Relaxed structures from a DFT study of C on N's site next to O on N's site in BN (F-43m)

They can include metastable forms and reference structures, such as a clean host or a free molecule. Learned potentials proposed many of the starting structures, and made any amorphous part.

A periodic cell (B128CN126O, charge +1, net moment 1 μB), relaxed in HSE06:
256
Lattice="-7.1926 7.1926 7.1926 7.1926 -7.1926 7.1926 7.1926 7.1926 -7.1926" pbc="T T T"
N 6.292 8.091 -6.293
N 6.292 6.294 -4.497
B 5.391 5.39 -3.597
B 5.451 8.931 -3.638
N 4.495 2.697 -2.697
N 8.091 2.699 -2.698
N 11.687 2.697 -2.698
N 6.291 4.496 -2.699
N 4.491 6.292 -2.699
N 8.091 6.293 -2.699
N 6.291 8.091 -2.695
B 3.596 1.799 -1.797
B 7.193 1.801 -1.8
B 5.391 3.597 -1.8
B 8.988 3.598 -1.804
B 3.591 5.389 -1.797
B 7.188 5.395 -1.801
B 5.388 7.185 -1.793
B 3.591 8.947 -1.794
B 1.804 10.789 -1.796
N 0.898 0.898 -0.899
N 4.496 0.901 -0.897
N 8.095 0.903 -0.896
N 11.689 0.899 -0.899
N 2.695 2.697 -0.898
N 6.293 2.699 -0.899
N 9.889 2.698 -0.9
N 4.493 4.495 -0.9
N 8.089 4.497 -0.902
N 2.692 6.289 -0.898
N 6.291 6.292 -0.901
N 4.491 8.074 -0.891
N 2.694 9.893 -0.898
B 3.598 0.003 0.002
B 7.195 0.003 0.002
B 1.799 1.796 -0.001
B 5.393 1.8 0.001
B 8.991 1.802 -0.009
B 3.594 3.596 0.001
B 7.183 3.603 -0.009
B 10.783 3.597 -0.009
B 1.794 5.39 0.003
B 5.389 5.395 -0.001
B -0.005 7.189 0.004
B 3.594 7.184 0.006
B 1.795 8.984 0.004
B 0.002 10.786 -0.001
N 4.496 -0.895 0.902
N 8.095 -0.895 0.902
N 2.696 0.9 0.9
N 6.296 0.903 0.902
N 9.892 0.905 0.905
N 0.896 2.696 0.902
N 4.494 2.698 0.9
N 8.092 2.7 0.9
N 11.679 2.696 0.906
N 2.695 4.494 0.9
N 6.291 4.496 0.897
N 9.884 4.493 0.901
N 0.896 6.291 0.9
N 4.493 6.289 0.902
N -0.901 8.091 0.899
N 2.696 8.09 0.899
N 0.899 9.889 0.898
N -0.898 11.687 0.897
B 3.598 -1.798 1.798
B 7.193 -1.799 1.8
B 1.802 -0.002 1.796
B 5.393 0.002 1.801
B 8.991 -0.008 1.8
B 12.598 -0.018 1.783
B 0.01 1.79 1.791
B 3.595 1.799 1.799
B 7.183 1.8 1.799
B 10.823 1.763 1.756
B -1.801 3.602 1.8
B 1.799 3.597 1.801
B 5.389 3.597 1.797
B 8.944 3.637 1.751
B 0 5.395 1.801
B 3.595 5.393 1.8
B 7.184 5.402 1.79
B -1.799 7.196 1.799
B 1.797 7.192 1.8
B 5.392 7.193 1.796
B -0.001 8.99 1.799
B 3.596 8.991 1.796
B -1.798 10.786 1.797
B 1.799 10.788 1.797
B 0.003 12.582 1.794
N 4.495 -2.697 2.697
N 8.091 -2.699 2.698
N 2.696 -0.899 2.697
N 6.293 -0.898 2.699
N 9.888 -0.903 2.696
N 0.897 0.899 2.698
N 4.494 0.9 2.699
N 8.094 0.903 2.699
N 11.676 0.905 2.7
N -0.908 2.703 2.707
N 2.696 2.697 2.698
N 6.292 2.697 2.697
O 9.868 2.699 2.671
N 0.899 4.496 2.698
N 4.495 4.494 2.698
N 8.094 4.492 2.692
N -0.899 6.296 2.697
N 2.697 6.294 2.697
N 6.294 6.293 2.695
N -2.697 8.093 2.698
N 0.899 8.093 2.697
N 4.495 8.092 2.695
N -0.899 9.89 2.696
N 2.697 9.89 2.695
N -2.698 11.687 2.696
N 0.899 11.688 2.696
B 1.799 -1.8 3.593
B 5.391 -1.8 3.597
B 8.986 -1.806 3.598
B 0.01 -0.011 3.59
B 3.595 0 3.597
B 7.182 -0.01 3.603
B 10.779 -0.016 3.599
B 1.8 1.801 3.599
B 5.39 1.797 3.598
B 8.944 1.751 3.64
B 0.007 3.606 3.606
B 3.596 3.597 3.597
B 7.186 3.595 3.593
B -3.562 3.668 3.619
B -1.789 5.406 3.603
B 1.801 5.398 3.598
B 5.394 5.394 3.594
B -3.596 7.198 3.597
B 0.003 7.197 3.598
B 3.597 7.193 3.594
B -1.798 8.992 3.597
B 1.799 8.992 3.594
B -3.598 10.787 3.597
B -0.001 10.789 3.594
N 8.089 -4.496 4.496
N 2.696 -2.697 4.494
N 6.289 -2.7 4.497
N 9.887 -2.7 4.496
N 4.493 -0.9 4.496
N 8.083 -0.907 4.497
N 2.696 0.899 4.495
N 6.292 0.897 4.497
N 9.871 0.883 4.49
N 0.9 2.7 4.497
N 4.495 2.697 4.496
N 8.099 2.694 4.488
C -2.746 2.751 4.534
N -0.88 4.516 4.499
N 2.699 4.497 4.496
N 6.297 4.493 4.492
N -2.695 6.297 4.497
N 0.906 6.302 4.497
N 4.497 6.293 4.494
N -4.496 8.093 4.496
N -0.898 8.094 4.497
N 2.699 8.094 4.495
B 5.391 -3.598 5.393
B 8.987 -3.599 5.396
B 3.593 -1.798 5.393
B 7.185 -1.805 5.397
B 1.797 0.002 5.394
B 5.39 -0.003 5.397
B 8.976 -0.018 5.401
B 0.005 1.806 5.401
B 3.595 1.799 5.395
B 7.186 1.791 5.401
B -1.762 3.61 5.402
B 1.801 3.6 5.397
B 5.394 3.594 5.393
B -3.59 5.405 5.401
B 0.011 5.406 5.397
B 3.599 5.394 5.393
B 7.194 5.394 5.391
B -5.394 7.195 5.393
B -1.795 7.197 5.398
B 1.803 7.197 5.393
B 5.396 7.191 5.39
B 3.597 8.991 5.389
N 6.29 -4.497 6.296
N 4.491 -2.699 6.296
N 8.087 -2.701 6.296
N 2.695 -0.899 6.293
N 6.289 -0.902 6.296
N 0.899 0.9 6.292
N 4.494 0.899 6.293
N 8.088 0.895 6.294
N -0.884 2.702 6.305
N 2.698 2.698 6.294
N 6.295 2.696 6.291
N -2.697 4.51 6.303
N 0.904 4.5 6.297
N 4.498 4.495 6.292
N 8.094 4.494 6.289
N -4.496 6.296 6.293
N -0.894 6.3 6.297
N 2.7 6.297 6.295
N 6.295 6.292 6.291
B 5.398 -5.399 7.185
B 7.19 -3.598 7.194
B 1.789 -1.79 7.184
B 5.39 -1.798 7.194
B -0.004 0.004 7.19
B 3.594 0.004 7.191
B -1.798 1.8 7.19
B 1.798 1.801 7.193
B 5.393 1.797 7.193
B -3.592 3.598 7.191
B 0.008 3.598 7.199
B 3.597 3.595 7.192
B -5.391 5.393 7.191
B -1.792 5.402 7.198
B 1.801 5.395 7.194
B 5.398 5.389 7.188
B -7.188 7.188 7.187
B 3.602 7.187 7.185
N 6.289 -2.7 8.095
N 0.896 -0.897 8.089
N 4.491 -0.896 8.089
N -0.9 0.899 8.09
N 2.696 0.901 8.09
N -2.697 2.698 8.089
N 0.903 2.699 8.095
N 4.496 2.697 8.091
N -4.495 4.496 8.091
N -0.896 4.499 8.094
N 2.699 4.495 8.092
N -6.293 6.293 8.09
N 4.497 6.292 8.09
B 3.593 -1.78 8.985
B 1.795 0.007 8.988
B -0.001 1.8 8.99
B 3.596 1.799 8.991
B -1.798 3.597 8.99
B 1.799 3.595 8.993
B 3.596 5.387 8.99
N 4.485 -2.681 9.874
N 2.694 -0.893 9.887
N 0.897 0.901 9.889
N -0.9 2.697 9.889
N 2.698 2.697 9.891
B 1.794 -1.782 10.784
B -0.002 0.003 10.786
B -1.799 1.798 10.786
B 1.797 1.799 10.789
B -3.597 3.596 10.786
B -0.003 3.594 10.789
N 2.685 -2.683 11.68
N 0.897 -0.897 11.685
N -0.9 0.899 11.687
B -0.001 1.797 12.585

A periodic cell (B128CN126O), relaxed in HSE06:
256
Lattice="-7.1926 7.1926 7.1926 7.1926 -7.1926 7.1926 7.1926 7.1926 -7.1926" pbc="T T T"
B 7.191 5.395 -5.394
N 8.09 4.496 -4.494
N 6.291 6.293 -4.498
B 3.596 3.596 -3.596
B 7.191 3.599 -3.597
B 5.392 5.398 -3.598
N 4.495 2.698 -2.697
N 8.091 2.699 -2.697
N 11.687 2.696 -2.697
N 6.292 4.497 -2.698
N 9.89 4.494 -2.697
N 4.492 6.297 -2.701
C 4.492 9.889 -2.7
B 3.597 1.8 -1.798
B 7.192 1.8 -1.8
B 1.797 3.596 -1.798
B 5.392 3.599 -1.8
B 8.989 3.597 -1.801
B 3.595 5.398 -1.8
B 7.19 5.398 -1.8
B 5.393 7.202 -1.799
B 3.598 8.999 -1.795
B 1.808 10.788 -1.79
N 0.899 0.899 -0.9
N 4.496 0.901 -0.897
N 8.093 0.901 -0.898
N 2.698 2.698 -0.9
N 6.293 2.699 -0.899
N 9.889 2.696 -0.9
N 4.494 4.497 -0.901
N 8.09 4.495 -0.9
N 2.695 6.293 -0.901
N 6.293 6.293 -0.899
N 4.492 8.08 -0.888
N 2.682 9.891 -0.884
B 3.596 0.003 0.004
B 7.192 0 0
B 1.799 1.8 -0.001
B 5.392 1.8 0
B 8.991 1.798 -0.008
B 0.001 3.596 0.001
B 3.595 3.599 -0.001
B 7.185 3.601 -0.008
B 10.787 3.593 -0.003
B 1.798 5.395 -0.001
B 5.392 5.398 -0.002
B 8.985 5.398 -0.004
B -0.001 7.192 0.001
B 3.599 7.194 0
B 1.796 8.995 0.004
B 0.001 10.789 0.001
N 0.898 -0.898 0.899
N 4.495 -0.893 0.905
N 8.092 -0.898 0.9
N 2.697 0.901 0.9
N 6.294 0.901 0.901
N 9.889 0.9 0.899
N 13.486 0.897 0.896
N 0.903 2.698 0.894
N 4.495 2.698 0.899
N 8.09 2.698 0.898
N 11.68 2.695 0.907
N 2.698 4.496 0.898
N 6.293 4.495 0.898
N 9.887 4.488 0.905
N 0.899 6.294 0.898
N 4.495 6.29 0.902
N -0.901 8.092 0.899
N 2.696 8.092 0.901
N 0.894 9.89 0.904
B 3.594 -1.796 1.8
B 1.797 0.002 1.8
B 5.391 0.001 1.801
B 8.99 -0.01 1.798
B 12.587 -0.007 1.792
B 0.004 1.802 1.797
B 3.594 1.8 1.799
B 7.184 1.798 1.798
B 10.824 1.754 1.762
B -1.79 3.595 1.808
B 1.798 3.598 1.797
B 5.391 3.597 1.797
B 8.953 3.623 1.761
B 0.002 5.395 1.799
B 3.596 5.395 1.798
B 7.188 5.398 1.793
B -1.797 7.194 1.799
B 1.799 7.194 1.797
B 5.395 7.193 1.796
B -0.001 8.992 1.8
B 3.597 8.992 1.795
B -1.799 10.789 1.798
B 1.797 10.791 1.799
N 4.494 -2.697 2.698
N 11.687 -2.698 2.696
N 2.696 -0.898 2.699
N 6.292 -0.899 2.699
N 9.886 -0.904 2.694
N 0.9 0.899 2.696
N 4.494 0.9 2.7
N 8.091 0.9 2.697
N 11.68 0.89 2.679
N -0.885 2.698 2.683
N 2.697 2.698 2.697
N 6.292 2.696 2.697
O 9.854 2.683 2.662
N 0.902 4.499 2.695
N 4.495 4.494 2.698
N 8.097 4.488 2.695
N -0.897 6.298 2.696
N 2.699 6.294 2.697
N 6.295 6.291 2.697
N -2.697 8.093 2.698
N 0.899 8.094 2.697
N 4.496 8.091 2.697
N -0.901 9.891 2.698
N 2.697 9.891 2.697
B 1.797 -1.798 3.597
B 5.391 -1.801 3.597
B 8.987 -1.803 3.596
B 0 0.001 3.6
B 3.593 0 3.598
B 7.184 -0.009 3.601
B 10.785 -0.001 3.593
B -1.796 1.807 3.599
B 1.794 1.8 3.597
B 5.39 1.797 3.598
B 8.954 1.754 3.632
B -0.002 3.599 3.597
B 3.594 3.596 3.596
B 7.189 3.593 3.595
B -1.786 5.4 3.604
B 1.799 5.396 3.595
B 5.395 5.393 3.595
B -3.594 7.195 3.599
B 0.003 7.195 3.597
B 3.598 7.193 3.594
B -1.798 8.992 3.597
B 1.799 8.992 3.594
B -3.526 3.665 3.667
N 8.091 -4.496 4.496
N 6.29 -2.7 4.497
N 9.888 -2.698 4.495
N 0.901 -0.902 4.496
N 4.493 -0.901 4.497
N 8.084 -0.905 4.496
N -0.889 0.888 4.492
N 2.696 0.899 4.497
N 6.292 0.897 4.496
N 9.871 0.89 4.488
N 0.898 2.698 4.495
N 4.495 2.696 4.495
N 8.099 2.695 4.488
N -0.883 4.512 4.497
N 2.698 4.496 4.495
N 6.297 4.492 4.493
N -2.695 6.297 4.498
N 0.905 6.3 4.496
N 4.497 6.292 4.494
N -4.495 8.093 4.496
N -0.898 8.094 4.496
N 2.699 8.093 4.495
B 7.193 -5.396 5.394
B 5.393 -3.599 5.395
B 3.594 -1.8 5.395
B 7.188 -1.803 5.396
B 1.795 0 5.395
B 5.391 -0.003 5.397
B 8.984 -0.007 5.395
B -0.007 1.799 5.394
B 3.594 1.798 5.395
B 7.189 1.792 5.4
B -1.797 3.597 5.396
B 1.795 3.596 5.394
B 5.394 3.594 5.393
B -3.589 5.4 5.407
B 0.004 5.398 5.392
B 3.597 5.392 5.392
B 7.194 5.393 5.394
B -5.394 7.194 5.396
B -1.796 7.194 5.397
B 1.8 7.194 5.391
B 5.396 7.19 5.392
B 3.598 8.989 5.391
N 6.291 -4.496 6.295
N 4.492 -2.7 6.297
N 8.09 -2.698 6.293
N 2.697 -0.902 6.296
N 6.291 -0.901 6.295
N 0.9 0.897 6.295
N 4.494 0.899 6.294
N 8.088 0.897 6.294
N -0.887 2.699 6.307
N 2.697 2.696 6.293
N 6.295 2.696 6.292
N -2.696 4.513 6.31
N 0.902 4.497 6.295
N 4.496 4.493 6.291
N 8.091 4.495 6.292
N -4.497 6.298 6.296
N -0.897 6.298 6.296
N 2.698 6.293 6.292
N 6.294 6.292 6.291
N 4.496 8.09 6.292
B 5.399 -5.401 7.19
B 5.394 -1.799 7.195
B -0.003 0.002 7.191
B 3.595 0.001 7.193
B -1.799 1.799 7.186
B 1.797 1.798 7.193
B 5.394 1.797 7.193
B -3.597 3.599 7.191
B 0.001 3.592 7.194
B 3.595 3.594 7.191
B -5.394 5.395 7.195
B -1.801 5.398 7.197
B 1.798 5.391 7.191
B 5.395 5.39 7.189
B -7.192 7.192 7.192
B 3.601 7.183 7.185
N 6.292 -2.697 8.092
N 0.899 -0.9 8.092
N 4.493 -0.898 8.09
N -0.898 0.897 8.094
N 2.697 0.899 8.092
N -2.698 2.698 8.092
N 0.903 2.697 8.096
N 4.495 2.697 8.091
N -4.498 4.499 8.096
N -0.898 4.497 8.095
N 2.697 4.493 8.091
N 6.293 4.494 8.09
N 4.495 6.287 8.085
B 3.598 -1.789 8.993
B 1.798 0.003 8.991
B 0 1.798 8.99
B 3.596 1.798 8.991
B -1.799 3.596 8.988
B 1.798 3.594 8.991
B -0.002 5.391 8.991
B 3.595 5.39 8.988
N 4.491 -2.684 9.88
N 2.697 -0.896 9.89
N 0.899 0.899 9.891
N -0.9 2.696 9.89
N 2.698 2.697 9.891
N 0.897 4.493 9.89
B 1.8 -1.789 10.792
B 0 0.001 10.788
B -1.798 1.798 10.787
B 1.798 1.798 10.79
B -3.597 3.596 10.788
B -0.002 3.594 10.789
N 2.687 -2.684 11.684
N 0.897 -0.898 11.686
N -0.899 0.899 11.687

A periodic cell (B128CN126O, charge +1, net moment 1 μB), relaxed in DD-r2SCAN (22.4% exact exchange):
256
Lattice="-7.1836 7.1836 7.1836 7.1836 -7.1836 7.1836 7.1836 7.1836 -7.1836" pbc="T T T"
N 6.285 8.08 -6.285
N 4.489 4.489 -4.49
N 8.081 4.49 -4.491
N 6.284 6.286 -4.491
B 3.59 3.59 -3.591
B 5.384 5.384 -3.592
N 4.489 2.694 -2.693
N 8.081 2.696 -2.694
N 11.672 2.694 -2.694
N 6.283 4.491 -2.695
N 4.485 6.285 -2.696
N 6.282 8.082 -2.692
B 3.592 1.797 -1.795
B 7.184 1.799 -1.797
B 5.384 3.593 -1.797
B 8.977 3.594 -1.801
B 3.586 5.383 -1.794
B 7.179 5.389 -1.799
B 5.38 7.177 -1.79
B 3.585 8.938 -1.789
B 1.801 10.775 -1.792
N 0.897 0.897 -0.898
N 4.491 0.9 -0.896
N 8.085 0.903 -0.894
N 11.675 0.898 -0.898
N 2.692 2.693 -0.896
N 6.285 2.696 -0.898
N 9.876 2.695 -0.899
N 4.487 4.49 -0.898
N 8.078 4.492 -0.901
N 2.688 6.281 -0.897
N 6.283 6.285 -0.9
N 4.485 8.064 -0.889
N 2.689 9.88 -0.895
B 3.594 0.003 0.002
B 7.186 0.004 0.003
B 1.797 1.794 -0.001
B 5.386 1.798 0.001
B 8.98 1.8 -0.008
B -0.003 3.59 0.002
B 3.589 3.592 0.001
B 7.173 3.599 -0.009
B 10.769 3.593 -0.009
B 1.792 5.384 0.003
B 5.382 5.389 -0.001
B -0.005 7.18 0.005
B 3.59 7.176 0.007
B 1.793 8.974 0.005
B 0.002 10.773 -0.001
N 4.491 -0.893 0.902
N 8.085 -0.894 0.902
N 2.693 0.899 0.899
N 6.288 0.902 0.902
N 9.88 0.904 0.905
N 0.895 2.693 0.901
N 4.489 2.695 0.899
N 8.082 2.698 0.9
N 11.664 2.693 0.905
N -0.903 4.487 0.902
N 2.691 4.488 0.9
N 6.283 4.491 0.896
N 9.871 4.487 0.9
N 0.895 6.284 0.9
N 4.487 6.281 0.901
N -0.9 8.081 0.899
N 2.692 8.08 0.899
N 0.897 9.877 0.898
N -0.896 11.672 0.896
B 8.932 3.634 1.749
B 3.593 -1.795 1.796
B 7.184 -1.796 1.799
B 1.8 -0.002 1.794
B 5.386 0.002 1.799
B 8.98 -0.008 1.799
B 12.583 -0.018 1.78
B 0.012 1.788 1.788
B 3.591 1.797 1.798
B 7.174 1.799 1.798
B 10.81 1.762 1.753
B -1.799 3.598 1.798
B 1.797 3.593 1.799
B 5.382 3.593 1.795
B 0 5.389 1.799
B 3.59 5.386 1.798
B 7.174 5.396 1.788
B -1.797 7.187 1.797
B 1.795 7.183 1.798
B 5.386 7.185 1.794
B -0.001 8.979 1.797
B 3.592 8.98 1.794
B -1.796 10.773 1.795
B 1.797 10.775 1.795
B 0.003 12.566 1.792
N 4.489 -2.693 2.694
N 8.081 -2.695 2.696
N 2.693 -0.898 2.694
N 6.285 -0.897 2.696
N 9.876 -0.901 2.693
N 0.896 0.898 2.694
N 4.489 0.899 2.696
N 8.084 0.902 2.697
N 11.662 0.906 2.697
N -0.906 2.699 2.704
N 2.693 2.694 2.695
N 6.285 2.694 2.694
O 9.856 2.696 2.668
N 0.898 4.49 2.695
N 4.489 4.489 2.695
N 8.085 4.486 2.689
N -0.898 6.289 2.695
N 2.694 6.286 2.695
N 6.286 6.285 2.692
N -2.694 8.083 2.695
N 0.898 8.083 2.694
N 4.49 8.082 2.693
N -0.898 9.878 2.694
N 2.694 9.878 2.693
B -1.731 1.731 3.541
B 1.797 -1.797 3.589
B 5.384 -1.798 3.593
B 8.975 -1.804 3.594
B 0.011 -0.011 3.586
B 3.59 0 3.593
B 7.173 -0.01 3.6
B 10.764 -0.016 3.596
B 8.932 1.747 3.637
B 1.798 1.799 3.594
B 5.383 1.795 3.594
B 0.008 3.602 3.602
B 3.591 3.593 3.593
B 7.177 3.59 3.588
B -3.558 3.665 3.613
B -1.786 5.4 3.599
B 1.799 5.391 3.594
B 5.387 5.387 3.59
B -3.591 7.19 3.593
B 0.003 7.188 3.594
B 3.593 7.184 3.59
B -1.796 8.981 3.593
B 1.797 8.981 3.59
B -0.001 10.775 3.59
N 8.079 -4.491 4.491
N 2.692 -2.694 4.489
N 6.281 -2.697 4.492
N 9.874 -2.696 4.491
N 0.897 -0.898 4.488
N 4.487 -0.899 4.491
N 8.073 -0.906 4.492
N 2.692 0.899 4.49
N 6.284 0.896 4.492
N 9.858 0.882 4.485
N 0.899 2.697 4.492
N 4.49 2.694 4.49
N 8.089 2.69 4.482
C -2.749 2.752 4.535
N -0.879 4.51 4.494
N 2.695 4.492 4.491
N 6.289 4.487 4.487
N -2.692 6.289 4.491
N 0.905 6.294 4.492
N 4.492 6.285 4.489
N -4.49 8.083 4.49
N -0.896 8.084 4.492
N 2.696 8.084 4.49
B 5.384 -3.594 5.387
B 8.976 -3.594 5.389
B 3.588 -1.796 5.387
B 7.176 -1.803 5.391
B 1.795 0.003 5.387
B 5.383 -0.003 5.391
B 8.964 -0.018 5.395
B 0.005 1.805 5.395
B 3.591 1.797 5.389
B 7.176 1.788 5.396
B -1.759 3.607 5.397
B 1.799 3.596 5.391
B 5.388 3.59 5.387
B -3.585 5.399 5.395
B 0.011 5.399 5.391
B 3.594 5.388 5.387
B 7.185 5.387 5.385
B -5.387 7.186 5.387
B -1.792 7.189 5.391
B 1.8 7.188 5.387
B 5.39 7.182 5.383
B 3.593 8.98 5.382
N 6.282 -4.492 6.288
N 4.485 -2.696 6.289
N 8.077 -2.698 6.289
N 2.691 -0.898 6.285
N 6.281 -0.901 6.289
N 0.897 0.899 6.284
N 4.488 0.898 6.286
N 8.077 0.894 6.287
N -0.882 2.698 6.298
N 2.695 2.695 6.286
N 6.287 2.692 6.284
N -2.693 4.504 6.296
N 0.904 4.495 6.29
N 4.492 4.489 6.285
N 8.084 4.488 6.282
N -4.489 6.288 6.286
N -0.893 6.293 6.29
N 2.697 6.289 6.288
N 6.288 6.284 6.283
B 5.392 -5.393 7.176
B 1.787 -1.787 7.175
B 5.383 -1.796 7.185
B -0.004 0.004 7.181
B 3.589 0.004 7.182
B -1.796 1.798 7.182
B 1.796 1.799 7.185
B 5.386 1.795 7.185
B -3.588 3.594 7.184
B 0.008 3.594 7.191
B 3.593 3.591 7.184
B -5.385 5.386 7.183
B -1.79 5.395 7.19
B 1.799 5.388 7.186
B 5.392 5.382 7.179
B -7.179 7.179 7.178
B 3.598 7.178 7.176
N 0.895 -0.896 8.079
N 4.485 -0.894 8.079
N -0.899 0.898 8.081
N 2.693 0.9 8.081
N -2.694 2.695 8.079
N 0.902 2.695 8.086
N 4.49 2.694 8.081
N -4.489 4.491 8.081
N -0.895 4.493 8.085
N 2.696 4.49 8.083
N -6.285 6.285 8.08
N 4.491 6.284 8.081
B 3.588 -1.778 8.974
B 1.793 0.007 8.977
B -0.001 1.798 8.979
B 3.592 1.797 8.98
B -1.795 3.593 8.979
B 1.797 3.591 8.982
B 3.592 5.381 8.979
N 4.479 -2.679 9.862
N 2.691 -0.891 9.875
N 0.896 0.9 9.877
N -0.899 2.694 9.877
N 2.694 2.694 9.879
B 1.792 -1.78 10.771
B -0.002 0.003 10.773
B -1.797 1.796 10.773
B 1.795 1.797 10.776
B -3.592 3.592 10.773
B -0.003 3.59 10.776
N 2.682 -2.68 11.665
N 0.896 -0.896 11.67
N -0.899 0.898 11.672
B -0.001 1.795 12.57
